Relaxed structures from a DFT study of an O dangling bond (backed by one Si) near the interface of SiO2 on Si0.75Ge0.25(001) strained to Si

They can include metastable forms and reference structures, such as a clean host or a free molecule. Learned potentials proposed many of the starting structures, and made any amorphous part.

A periodic cell (Ge20H5O69Si113, charge -1), relaxed in r2SCAN:
207
Lattice="10.8886 0 0 0 10.8886 0 0.5327 0.1803 30.2467" pbc="T T T"
O 2.821 8.208 0.154
O 8.318 2.723 0.273
Si 4.406 4.114 0.596
Si 1.663 7.107 0.579
Si 3.946 9.33 0.615
Si 1.28 1.296 0.689
Si 9.152 9.113 0.738
Si 7.25 1.57 0.778
Si 7.457 7.389 0.762
Si 9.419 3.802 0.865
Si 2.821 5.417 1.825
Si 5.583 8.214 1.939
Si 2.826 0.053 1.953
Si 5.67 2.778 2.045
Si 8.301 5.538 1.992
Si 0.1 8.204 1.959
Si 8.301 10.854 2.099
Si 0.048 2.618 2.171
Si 4.204 6.779 3.248
Si 4.211 1.41 3.319
Si 1.506 4.08 3.307
Si 1.473 9.562 3.33
Si 6.98 4.155 3.403
Si 9.701 6.816 3.378
Si 6.857 9.557 3.407
Si 9.62 1.286 3.518
Si 2.871 8.178 4.643
Si 2.874 2.767 4.705
Ge 5.523 5.455 4.747
Si 8.299 8.195 4.713
Ge 5.508 0.03 4.783
Si 8.309 2.762 4.775
Ge 0.144 5.416 4.754
Ge 0.129 10.825 4.837
Ge 1.521 1.401 6.148
Ge 1.537 6.841 6.124
Ge 6.944 6.845 6.144
Si 4.155 9.505 6.134
Ge 6.93 1.415 6.173
Si 4.185 4.083 6.158
Si 9.662 4.065 6.174
Si 9.612 9.485 6.191
Si 5.547 2.762 7.548
Si 8.303 5.434 7.519
Si 2.865 5.452 7.541
Si 5.543 8.199 7.526
Si 11.005 8.158 7.53
Si 2.845 10.877 7.528
Si 8.292 10.892 7.546
Si 11.014 2.73 7.555
Si 4.184 1.384 8.871
Si 9.637 1.375 8.917
Si 1.51 4.074 8.894
Si 6.948 4.088 8.9
Si 4.204 6.835 8.909
Si 9.651 6.795 8.881
Si 1.478 9.519 8.887
Si 6.915 9.54 8.894
Si 8.293 8.165 10.22
Si 2.88 2.742 10.271
Si 8.298 2.75 10.294
Ge 5.571 5.443 10.292
Ge 11 5.407 10.275
Si 2.848 8.203 10.276
Ge 5.523 10.914 10.271
Ge 10.994 10.863 10.297
Si 9.593 9.475 11.648
Ge 1.531 1.375 11.683
Ge 6.889 1.419 11.706
Si 4.217 4.071 11.696
Si 9.652 4.066 11.709
Ge 1.511 6.796 11.677
Ge 6.975 6.835 11.701
Si 4.163 9.569 11.685
Si 10.932 8.106 13.013
Si 5.553 8.239 13.002
Si 8.22 10.825 12.99
Si 11.034 2.719 13.054
Si 2.907 5.433 13.072
Si 8.332 5.433 13.104
Si 2.855 10.907 13.138
Si 5.535 2.786 13.166
Si 9.6 1.289 14.257
Si 1.414 9.435 14.32
Si 1.55 4.058 14.415
Si 4.266 6.885 14.375
Si 6.878 9.529 14.435
Si 6.974 4.137 14.513
Si 9.643 6.802 14.508
Si 4.181 1.422 14.563
Si 10.894 10.757 15.596
Si 8.376 2.654 15.713
Si 2.802 8.159 15.7
Ge 11.084 5.408 15.827
Si 8.267 8.22 15.813
Ge 5.767 5.744 15.85
Ge 5.575 10.92 15.909
Si 3.018 2.971 15.951
O 1.067 0.909 16.286
Si 10.081 3.611 17.001
Si 4.204 4.601 17.088
Si 1.809 6.579 17.127
Si 3.953 9.613 17.094
Si 9.417 9.759 17.108
Si 7.292 1.166 17.163
O 2.32 2.619 17.448
Si 0.813 1.994 17.473
Ge 6.936 7.18 17.512
O 3.024 5.61 17.641
O 8.36 10.904 17.647
H 3.014 10.542 17.781
O 5.021 3.977 18.341
H 9.634 3.994 18.35
O 1.1 7.232 18.432
O 9.986 8.963 18.42
O 6.795 2.014 18.458
Si 5.33 8.568 18.619
O 11.195 1.169 18.759
Si 6.309 3.409 19.131
O 7.541 4.477 19.138
O 9.59 6.418 19.174
Si 10.63 7.675 19.184
Si 8.015 6.021 19.394
O 5.932 9.861 19.442
O 4.736 7.535 19.745
Si 10.95 1.255 20.373
O 5.837 3.131 20.622
O 9.345 1.166 20.707
O 11.032 8.141 20.67
O 0.703 2.623 20.844
O 4.667 0.81 20.991
O 7.763 6.323 20.975
Si 5.635 10.421 20.95
O 0.716 10.769 20.965
O 3.248 2.988 21.232
Si 4.531 7.675 21.363
Si 4.681 2.365 21.48
O 1.587 4.945 21.627
Si 10.95 9.448 21.63
O 7.053 10.861 21.558
O 3.018 7.255 21.704
Si 8.604 0.258 21.837
O 4.901 9.211 21.751
Si 1.761 3.292 21.942
O 9.371 9.721 21.896
O 5.536 6.71 22.167
Si 7.011 6.124 22.411
Si 2.327 6.027 22.54
O 6.973 4.573 22.879
O 5.254 2.499 22.995
O 0.808 9.153 23.019
O 8.721 0.995 23.259
O 3.541 5.294 23.318
O 1.592 2.843 23.401
O 7.705 6.988 23.596
O 1.376 6.684 23.676
Si 6.197 3.502 23.839
Si 0.687 8.04 24.182
O 10.034 7.73 24.48
Si 8.109 1.242 24.721
O 7.228 2.596 24.699
O 5.325 4.342 24.91
Si 3.935 5.163 24.857
Si 8.592 7.227 24.926
O 7.215 10.832 25.159
O 4.174 6.649 25.472
O 1.35 8.605 25.53
O 9.346 1.446 25.74
O 2.76 4.436 25.66
O 8.707 5.821 25.744
O 7.979 8.382 25.899
O 5.465 8.898 25.992
H 2.835 10.591 26.08
Si 6.925 9.588 26.157
O 0.78 2.713 26.404
Si 4.582 7.686 26.628
Si 2.158 9.428 26.656
Si 10.186 2.252 26.849
Si 2.061 3.596 26.812
O 9.359 3.611 27.219
Si 8.991 5.193 27.207
O 3.267 8.388 27.275
O 3.173 2.623 27.49
O 5.364 4.155 27.647
O 6.994 10.203 27.669
O 5.428 6.848 27.751
O 1.12 9.951 27.798
O 1.651 4.694 27.939
O 10.229 6.029 27.877
O 5.41 1.455 27.967
O 10.362 1.195 28.089
O 7.649 5.396 28.088
Si 4.597 2.834 28.202
Si 6.058 5.465 28.317
Si 6.185 0.243 28.714
Si 0.591 5.535 28.788
Si 11.034 10.779 28.783
O 9.922 9.762 29.41
O 1.384 6.763 29.496
O 5.125 10.202 29.526
H 7.712 7.327 29.576
O 7.229 0.94 29.727
O 4.416 3.134 29.798
H 2.339 2.423 29.95
O 10.864 4.546 29.902
O 5.775 5.382 29.927
O 0.956 0.354 30.107

A periodic cell (Ge20H5O69Si113, charge -1), relaxed in r2SCAN:
207
Lattice="10.8886 0 0 0 10.8886 0 0.5327 0.1803 30.2467" pbc="T T T"
O 2.834 8.205 0.153
O 8.334 2.725 0.252
Si 4.424 4.116 0.609
Si 1.676 7.105 0.579
Si 3.956 9.329 0.614
Si 1.302 1.282 0.678
Si 7.473 7.392 0.744
Si 9.167 9.123 0.725
Si 7.261 1.578 0.764
Si 9.452 3.792 0.836
Si 2.831 5.416 1.827
Si 5.598 8.21 1.929
Si 2.842 0.051 1.955
Si 5.691 2.78 2.049
Si 8.329 5.538 1.963
Si 0.112 8.21 1.95
Si 8.306 10.858 2.087
Si 0.055 2.598 2.159
Si 4.215 6.781 3.244
Si 4.225 1.412 3.318
Si 1.511 4.071 3.296
Si 1.482 9.564 3.328
Si 7.005 4.164 3.392
Si 9.712 6.819 3.366
Si 6.864 9.558 3.398
Si 9.623 1.285 3.515
Si 2.88 8.18 4.64
Si 2.882 2.768 4.701
Ge 0.15 5.413 4.743
Ge 5.538 5.457 4.738
Si 8.306 8.195 4.704
Ge 5.517 0.028 4.78
Si 8.318 2.766 4.772
Ge 0.134 10.826 4.833
Ge 1.525 1.405 6.144
Si 4.193 4.088 6.149
Ge 1.542 6.841 6.116
Ge 6.949 6.849 6.14
Si 4.159 9.508 6.132
Ge 6.935 1.419 6.169
Si 9.668 4.069 6.171
Si 9.616 9.486 6.185
Si 5.548 2.765 7.544
Si 8.306 5.438 7.517
Si 2.87 5.455 7.534
Si 5.545 8.202 7.524
Si 11.008 8.158 7.524
Si 2.847 10.88 7.526
Si 8.295 10.895 7.541
Si 11.017 2.734 7.553
Si 4.185 1.39 8.868
Si 9.638 1.379 8.915
Si 1.513 4.08 8.891
Si 6.948 4.092 8.896
Si 4.203 6.838 8.907
Si 9.653 6.8 8.879
Si 1.477 9.522 8.883
Si 6.916 9.545 8.891
Si 8.294 8.171 10.218
Si 2.878 2.747 10.269
Si 8.295 2.753 10.292
Ge 5.57 5.447 10.291
Ge 11.001 5.412 10.272
Si 2.845 8.207 10.274
Ge 5.522 10.919 10.268
Ge 10.991 10.865 10.295
Ge 1.525 1.381 11.68
Ge 6.886 1.422 11.707
Si 4.213 4.075 11.695
Si 9.648 4.074 11.704
Ge 1.504 6.805 11.68
Ge 6.972 6.843 11.698
Si 9.588 9.482 11.651
Si 4.158 9.577 11.681
Si 11.023 2.723 13.05
Si 10.923 8.114 13.021
Si 5.55 8.25 12.997
Si 8.214 10.829 12.998
Si 2.904 5.441 13.07
Si 8.327 5.441 13.101
Si 2.85 10.913 13.135
Si 5.528 2.788 13.166
Si 9.592 1.297 14.266
Si 1.408 9.447 14.323
Si 1.536 4.066 14.403
Si 4.265 6.898 14.368
Si 6.865 9.537 14.445
Si 6.968 4.143 14.507
Si 9.624 6.813 14.516
Si 4.174 1.422 14.566
Si 10.878 10.756 15.606
Si 8.356 2.66 15.719
Si 2.805 8.173 15.693
Ge 11.076 5.418 15.819
Ge 5.768 5.755 15.838
Si 8.232 8.217 15.835
Si 3.006 2.983 15.934
Ge 5.563 10.925 15.928
O 1.044 0.894 16.327
Si 10.063 3.627 16.993
Si 4.196 4.613 17.056
Si 1.807 6.591 17.108
Si 3.948 9.61 17.116
Si 9.39 9.76 17.111
Si 7.275 1.181 17.186
O 2.306 2.64 17.434
Si 0.8 2.018 17.472
Ge 6.902 7.172 17.545
O 3.02 5.619 17.613
O 8.355 10.924 17.657
H 2.997 10.543 17.78
O 5.018 3.979 18.299
H 9.613 4.006 18.343
O 1.091 7.266 18.391
O 9.966 8.977 18.426
O 6.785 2.02 18.494
Si 5.274 8.534 18.676
O 0.333 1.249 18.809
Si 6.272 3.42 19.142
O 7.514 4.477 19.193
O 9.6 6.423 19.163
Si 10.635 7.688 19.172
Si 8.025 6.021 19.411
O 5.934 9.808 19.488
O 4.619 7.54 19.788
Si 10.917 1.276 20.402
O 5.704 3.16 20.608
O 11.07 8.17 20.641
O 9.316 1.155 20.713
O 4.698 0.771 21.021
O 0.59 2.668 20.957
O 2.022 5.117 20.964
O 7.826 6.338 20.992
Si 5.636 10.357 21
O 0.715 10.82 21.01
O 3.131 2.739 21.379
Si 4.443 7.636 21.432
Si 4.658 2.313 21.514
Si 1.762 3.611 21.584
Si 10.978 9.45 21.629
O 7.053 10.812 21.611
Si 8.605 0.218 21.847
O 4.879 9.178 21.804
O 2.982 7.24 21.885
O 9.389 9.695 21.872
O 5.565 6.697 22.119
Si 7.024 6.125 22.402
Si 2.249 5.785 22.527
O 7.006 4.557 22.837
O 5.248 2.511 23.012
O 1.463 4.186 23.037
O 0.824 9.165 23.023
O 8.771 0.954 23.269
O 3.648 5.319 23.297
O 1.262 6.61 23.57
O 7.692 6.973 23.615
Si 6.234 3.515 23.824
Si 0.695 7.983 24.125
O 10.021 7.787 24.46
Si 8.131 1.225 24.717
O 7.262 2.582 24.661
Si 3.99 5.157 24.831
O 5.409 4.372 24.915
Si 8.604 7.236 24.922
O 7.229 10.825 25.161
O 4.155 6.614 25.528
O 1.393 8.49 25.491
O 2.845 4.316 25.595
O 9.368 1.451 25.736
O 8.752 5.832 25.743
O 7.979 8.373 25.914
O 5.466 8.887 25.988
H 2.792 10.544 26.002
Si 6.926 9.578 26.158
O 0.804 2.716 26.338
Si 4.584 7.681 26.642
Si 2.143 9.375 26.606
Si 10.214 2.262 26.837
Si 2.079 3.606 26.787
O 9.404 3.626 27.213
Si 8.999 5.202 27.207
O 3.274 8.401 27.283
O 3.135 2.632 27.552
O 5.323 4.168 27.656
O 1.087 9.921 27.726
O 6.985 10.209 27.665
O 1.633 4.761 27.833
O 5.437 6.863 27.776
O 10.199 6.051 27.929
O 5.393 1.462 27.961
O 10.414 1.215 28.077
O 7.636 5.367 28.062
Si 4.582 2.837 28.222
Si 6.051 5.465 28.317
Si 6.179 0.253 28.707
Si 11.065 10.773 28.749
Si 0.598 5.542 28.773
O 9.94 9.788 29.403
O 1.401 6.752 29.496
O 5.126 10.213 29.527
H 7.721 7.333 29.558
O 7.227 0.958 29.712
O 4.437 3.125 29.822
O 10.928 4.499 29.873
O 5.793 5.377 29.933
O 1.038 0.331 30.047
H 2.356 2.445 29.974

A periodic cell (Ge20H5O69Si113, charge +1), relaxed in r2SCAN:
207
Lattice="10.8886 0 0 0 10.8886 0 0.5327 0.1803 30.2467" pbc="T T T"
O 2.816 8.21 0.154
O 8.324 2.719 0.271
Si 4.402 4.114 0.567
Si 1.656 7.108 0.551
Si 3.945 9.332 0.591
Si 1.271 1.285 0.659
Si 7.249 1.568 0.75
Si 7.446 7.378 0.734
Si 9.14 9.108 0.705
Si 9.428 3.801 0.841
Si 2.82 5.418 1.819
Si 2.822 0.053 1.941
Si 0.089 8.207 1.947
Si 5.582 8.21 1.927
Si 5.664 2.777 2.032
Si 8.296 5.537 1.98
Si 8.301 10.849 2.089
Si 0.061 2.618 2.156
Si 4.199 6.782 3.227
Si 4.207 1.409 3.299
Si 1.506 4.082 3.291
Si 1.469 9.562 3.305
Si 6.975 4.153 3.379
Si 9.696 6.816 3.36
Si 6.855 9.555 3.389
Si 9.62 1.292 3.489
Si 2.866 8.178 4.644
Si 2.871 2.765 4.704
Ge 0.142 5.418 4.747
Ge 5.522 5.461 4.741
Si 8.296 8.193 4.713
Ge 5.506 0.031 4.774
Si 8.304 2.762 4.772
Ge 0.125 10.824 4.829
Ge 1.515 1.398 6.134
Si 4.186 4.086 6.14
Ge 1.532 6.838 6.114
Ge 6.94 6.843 6.135
Si 4.155 9.508 6.12
Ge 6.926 1.411 6.16
Si 9.662 4.067 6.159
Si 9.612 9.487 6.178
Si 8.303 5.433 7.524
Si 2.865 5.451 7.545
Si 5.538 8.2 7.531
Si 11.006 8.158 7.535
Si 2.845 10.876 7.533
Si 11.01 2.73 7.558
Si 5.546 2.765 7.551
Si 8.289 10.892 7.55
Si 4.182 1.387 8.864
Si 9.634 1.375 8.912
Si 1.511 4.072 8.888
Si 6.948 4.088 8.895
Si 4.201 6.834 8.905
Si 9.649 6.797 8.877
Si 1.479 9.518 8.884
Si 6.913 9.538 8.89
Si 8.29 8.164 10.233
Si 2.878 2.742 10.285
Si 8.294 2.749 10.308
Ge 5.572 5.445 10.303
Ge 11.002 5.409 10.284
Si 2.846 8.201 10.291
Ge 5.522 10.916 10.281
Ge 10.994 10.865 10.306
Ge 1.529 1.373 11.686
Ge 6.884 1.421 11.71
Si 4.218 4.072 11.698
Si 9.653 4.068 11.71
Ge 1.511 6.793 11.684
Ge 6.974 6.834 11.707
Si 9.594 9.477 11.65
Si 4.163 9.571 11.687
Si 10.931 8.106 13.029
Si 5.553 8.24 13.022
Si 8.219 10.825 13.002
Si 11.034 2.719 13.073
Si 2.908 5.431 13.09
Si 8.333 5.433 13.121
Si 5.535 2.789 13.184
Si 2.855 10.907 13.153
Si 9.595 1.292 14.265
Si 1.417 9.434 14.328
Si 1.55 4.056 14.426
Si 4.264 6.886 14.388
Si 6.88 9.531 14.447
Si 6.975 4.139 14.527
Si 9.645 6.801 14.52
Si 4.179 1.423 14.571
Si 10.893 10.758 15.61
Si 8.378 2.655 15.734
Si 2.802 8.161 15.718
Ge 11.088 5.408 15.848
Si 8.27 8.223 15.832
Ge 5.77 5.752 15.869
Ge 5.577 10.924 15.924
Si 3.023 2.974 15.973
O 1.064 0.925 16.274
Si 10.081 3.615 17.021
Si 4.208 4.605 17.11
Si 3.954 9.618 17.103
Si 9.422 9.76 17.131
Si 7.293 1.167 17.184
Si 1.811 6.583 17.151
Si 0.812 1.992 17.481
O 2.32 2.616 17.46
Ge 6.942 7.181 17.527
O 3.026 5.612 17.654
O 8.361 10.905 17.656
H 3.013 10.549 17.786
O 5.027 3.979 18.354
H 9.64 3.994 18.372
O 1.102 7.235 18.449
O 9.991 8.965 18.436
O 6.796 2.016 18.471
Si 5.332 8.574 18.633
O 11.192 1.154 18.754
Si 6.315 3.412 19.148
O 7.548 4.479 19.143
O 9.594 6.419 19.179
Si 10.633 7.677 19.206
Si 8.023 6.019 19.411
O 5.928 9.87 19.446
O 4.734 7.535 19.744
Si 10.943 1.239 20.37
O 5.841 3.133 20.636
O 9.343 1.162 20.704
O 11.031 8.139 20.69
O 0.7 2.617 20.828
O 4.665 0.81 21.004
O 7.763 6.329 20.982
Si 5.636 10.421 20.962
O 0.719 10.769 20.972
O 3.253 2.987 21.236
Si 4.53 7.672 21.366
Si 4.69 2.362 21.493
O 1.581 4.951 21.618
Si 10.953 9.45 21.649
O 7.055 10.862 21.564
O 3.013 7.258 21.699
Si 8.604 0.261 21.844
O 4.906 9.206 21.755
Si 1.763 3.31 21.885
O 9.375 9.728 21.911
O 5.525 6.692 22.162
Si 7.005 6.12 22.416
Si 2.323 6.037 22.537
O 6.979 4.567 22.877
O 5.242 2.508 23.01
O 0.817 9.158 23.034
O 8.722 1.014 23.258
O 3.523 5.275 23.309
O 1.566 2.839 23.359
O 7.683 6.992 23.601
O 1.369 6.68 23.673
Si 6.2 3.509 23.846
Si 0.679 8.036 24.186
O 10.023 7.725 24.459
Si 8.102 1.243 24.72
O 7.222 2.598 24.71
Si 3.93 5.163 24.849
O 5.332 4.364 24.907
Si 8.585 7.226 24.92
O 7.21 10.828 25.144
O 4.139 6.649 25.469
O 1.329 8.583 25.549
O 2.76 4.401 25.634
O 9.335 1.439 25.747
O 8.704 5.817 25.735
O 7.981 8.379 25.901
O 5.462 8.891 25.971
Si 6.922 9.582 26.138
H 2.811 10.589 26.05
O 0.772 2.705 26.383
Si 4.572 7.69 26.613
Si 2.151 9.426 26.647
Si 10.179 2.252 26.843
Si 2.051 3.587 26.796
O 9.364 3.614 27.223
Si 8.981 5.192 27.196
O 3.269 8.403 27.274
O 3.152 2.615 27.494
O 5.34 4.156 27.64
O 5.418 6.85 27.738
O 6.986 10.198 27.654
O 1.128 9.957 27.804
O 1.639 4.699 27.909
O 10.209 6.036 27.881
O 5.403 1.459 27.957
O 10.366 1.206 28.095
O 7.637 5.387 28.08
Si 4.582 2.831 28.188
Si 6.046 5.467 28.293
Si 6.181 0.243 28.687
Si 0.585 5.539 28.761
Si 11.027 10.779 28.769
O 9.907 9.756 29.388
O 1.384 6.765 29.476
O 5.123 10.208 29.515
H 7.695 7.315 29.551
O 7.226 0.937 29.712
O 4.403 3.128 29.792
H 2.326 2.396 29.903
O 10.88 4.553 29.896
O 5.766 5.386 29.913
O 0.923 0.335 30.125

A periodic cell (Ge20H5O69Si113, net moment 1 μB), relaxed in r2SCAN:
207
Lattice="10.8886 0 0 0 10.8886 0 0.5327 0.1803 30.2467" pbc="T T T"
O 2.819 8.207 0.154
O 8.324 2.718 0.267
Si 4.406 4.115 0.594
Si 1.66 7.107 0.572
Si 3.945 9.328 0.608
Si 1.279 1.29 0.682
Si 9.148 9.11 0.727
Si 7.251 1.568 0.764
Si 9.431 3.796 0.848
Si 7.455 7.383 0.75
Si 2.821 5.418 1.827
Si 5.584 8.21 1.935
Si 2.827 0.051 1.951
Si 5.674 2.777 2.042
Si 8.307 5.535 1.981
Si 0.097 8.206 1.957
Si 8.301 10.852 2.094
Si 0.055 2.616 2.168
Si 4.204 6.78 3.242
Si 4.213 1.409 3.311
Si 1.508 4.08 3.303
Si 1.474 9.561 3.323
Si 6.986 4.155 3.392
Si 9.702 6.815 3.37
Si 6.857 9.555 3.4
Si 9.621 1.287 3.507
Si 2.872 8.178 4.646
Si 2.876 2.766 4.706
Ge 5.528 5.457 4.744
Si 8.3 8.193 4.713
Ge 5.51 0.03 4.781
Si 8.31 2.762 4.776
Ge 0.145 5.416 4.753
Ge 0.129 10.825 4.835
Ge 1.521 1.399 6.143
Ge 1.538 6.839 6.121
Ge 6.945 6.844 6.141
Si 4.158 9.506 6.129
Ge 6.931 1.413 6.169
Si 4.19 4.084 6.15
Si 9.665 4.065 6.169
Si 9.614 9.485 6.185
Si 5.549 2.763 7.55
Si 8.306 5.433 7.522
Si 2.869 5.452 7.543
Si 5.543 8.199 7.528
Si 11.008 8.158 7.533
Si 2.848 10.877 7.531
Si 8.294 10.891 7.548
Si 11.016 2.73 7.558
Si 4.186 1.386 8.869
Si 9.639 1.375 8.916
Si 1.514 4.074 8.892
Si 6.951 4.088 8.898
Si 4.205 6.835 8.908
Si 9.653 6.796 8.88
Si 1.481 9.519 8.886
Si 6.917 9.539 8.893
Si 8.295 8.165 10.225
Si 2.883 2.742 10.276
Si 8.299 2.75 10.299
Ge 5.575 5.444 10.296
Ge 11.005 5.408 10.278
Si 2.85 8.203 10.282
Ge 5.526 10.915 10.275
Ge 10.997 10.864 10.301
Si 9.596 9.476 11.649
Ge 1.534 1.374 11.684
Ge 6.891 1.42 11.708
Si 4.22 4.072 11.697
Si 9.656 4.067 11.709
Ge 1.514 6.795 11.68
Ge 6.978 6.835 11.703
Si 4.166 9.57 11.686
Si 10.935 8.106 13.018
Si 5.556 8.239 13.008
Si 8.223 10.825 12.994
Si 11.038 2.72 13.059
Si 2.911 5.433 13.079
Si 8.335 5.433 13.108
Si 2.858 10.907 13.143
Si 5.538 2.787 13.172
Si 9.604 1.29 14.259
Si 1.419 9.434 14.323
Si 1.554 4.058 14.417
Si 4.27 6.886 14.38
Si 6.881 9.53 14.438
Si 6.977 4.138 14.517
Si 9.647 6.802 14.511
Si 4.184 1.422 14.566
Si 10.898 10.756 15.6
Si 8.379 2.654 15.715
Si 2.806 8.161 15.706
Ge 11.09 5.409 15.832
Si 8.271 8.221 15.818
Ge 5.772 5.747 15.857
Ge 5.579 10.921 15.913
Si 3.025 2.974 15.957
O 1.07 0.908 16.29
Si 10.081 3.614 17.003
Si 4.21 4.603 17.096
Si 1.814 6.58 17.134
Si 3.956 9.615 17.099
Si 9.422 9.758 17.113
Si 7.298 1.166 17.166
Si 0.815 1.999 17.47
O 2.322 2.623 17.45
Ge 6.94 7.184 17.516
O 3.029 5.61 17.648
O 8.366 10.905 17.651
H 3.017 10.545 17.786
O 5.024 3.979 18.35
H 9.639 3.992 18.355
O 1.106 7.231 18.439
O 9.993 8.966 18.425
O 6.802 2.017 18.458
Si 5.334 8.573 18.624
O 11.204 1.184 18.766
Si 6.318 3.412 19.131
O 7.548 4.481 19.142
O 9.596 6.418 19.176
Si 10.635 7.676 19.187
Si 8.02 6.025 19.395
O 5.932 9.867 19.45
O 4.741 7.537 19.749
Si 10.942 1.244 20.372
O 5.85 3.125 20.624
O 9.342 1.166 20.709
O 11.036 8.138 20.675
O 0.69 2.614 20.873
O 4.663 0.808 21.008
O 7.764 6.334 20.974
Si 5.637 10.421 20.96
O 0.715 10.769 20.97
O 3.261 2.994 21.222
Si 4.54 7.673 21.366
Si 4.698 2.364 21.481
O 1.591 4.955 21.623
Si 10.948 9.445 21.634
O 7.051 10.871 21.569
O 3.022 7.262 21.709
Si 8.603 0.258 21.843
O 4.913 9.207 21.762
Si 1.781 3.317 21.883
O 9.369 9.72 21.894
O 5.529 6.691 22.168
Si 7.014 6.122 22.409
Si 2.329 6.043 22.544
O 6.991 4.567 22.868
O 5.239 2.521 23.002
O 0.808 9.157 23.024
O 8.733 0.996 23.264
O 3.521 5.273 23.319
O 1.603 2.841 23.365
O 7.695 6.988 23.598
O 1.366 6.685 23.673
Si 6.207 3.513 23.836
Si 0.679 8.043 24.185
O 10.025 7.732 24.469
Si 8.106 1.238 24.722
O 7.225 2.592 24.695
O 5.347 4.373 24.901
Si 3.936 5.157 24.859
Si 8.586 7.227 24.926
O 7.209 10.827 25.148
O 4.128 6.642 25.482
O 1.34 8.598 25.536
O 2.776 4.369 25.631
O 9.338 1.444 25.747
O 8.71 5.821 25.741
O 7.975 8.381 25.901
O 5.459 8.886 25.972
Si 6.915 9.583 26.147
H 2.818 10.595 26.06
O 0.769 2.71 26.395
Si 4.568 7.688 26.623
Si 2.15 9.434 26.652
Si 2.053 3.59 26.811
Si 10.176 2.253 26.855
O 9.356 3.615 27.222
Si 8.979 5.195 27.207
O 3.264 8.405 27.276
O 3.144 2.618 27.522
O 5.331 4.157 27.645
O 5.413 6.849 27.745
O 6.977 10.202 27.658
O 1.117 9.962 27.795
O 1.64 4.727 27.893
O 10.204 6.036 27.894
O 5.396 1.458 27.965
O 10.359 1.204 28.099
O 7.628 5.388 28.076
Si 4.58 2.832 28.21
Si 6.039 5.465 28.308
Si 6.176 0.245 28.704
Si 0.584 5.54 28.776
Si 11.029 10.782 28.782
O 9.917 9.76 29.403
O 1.379 6.762 29.494
O 5.121 10.204 29.523
H 7.706 7.321 29.566
O 7.226 0.941 29.716
O 4.414 3.129 29.808
H 2.337 2.412 29.938
O 10.885 4.526 29.886
O 5.765 5.385 29.922
O 0.946 0.347 30.114
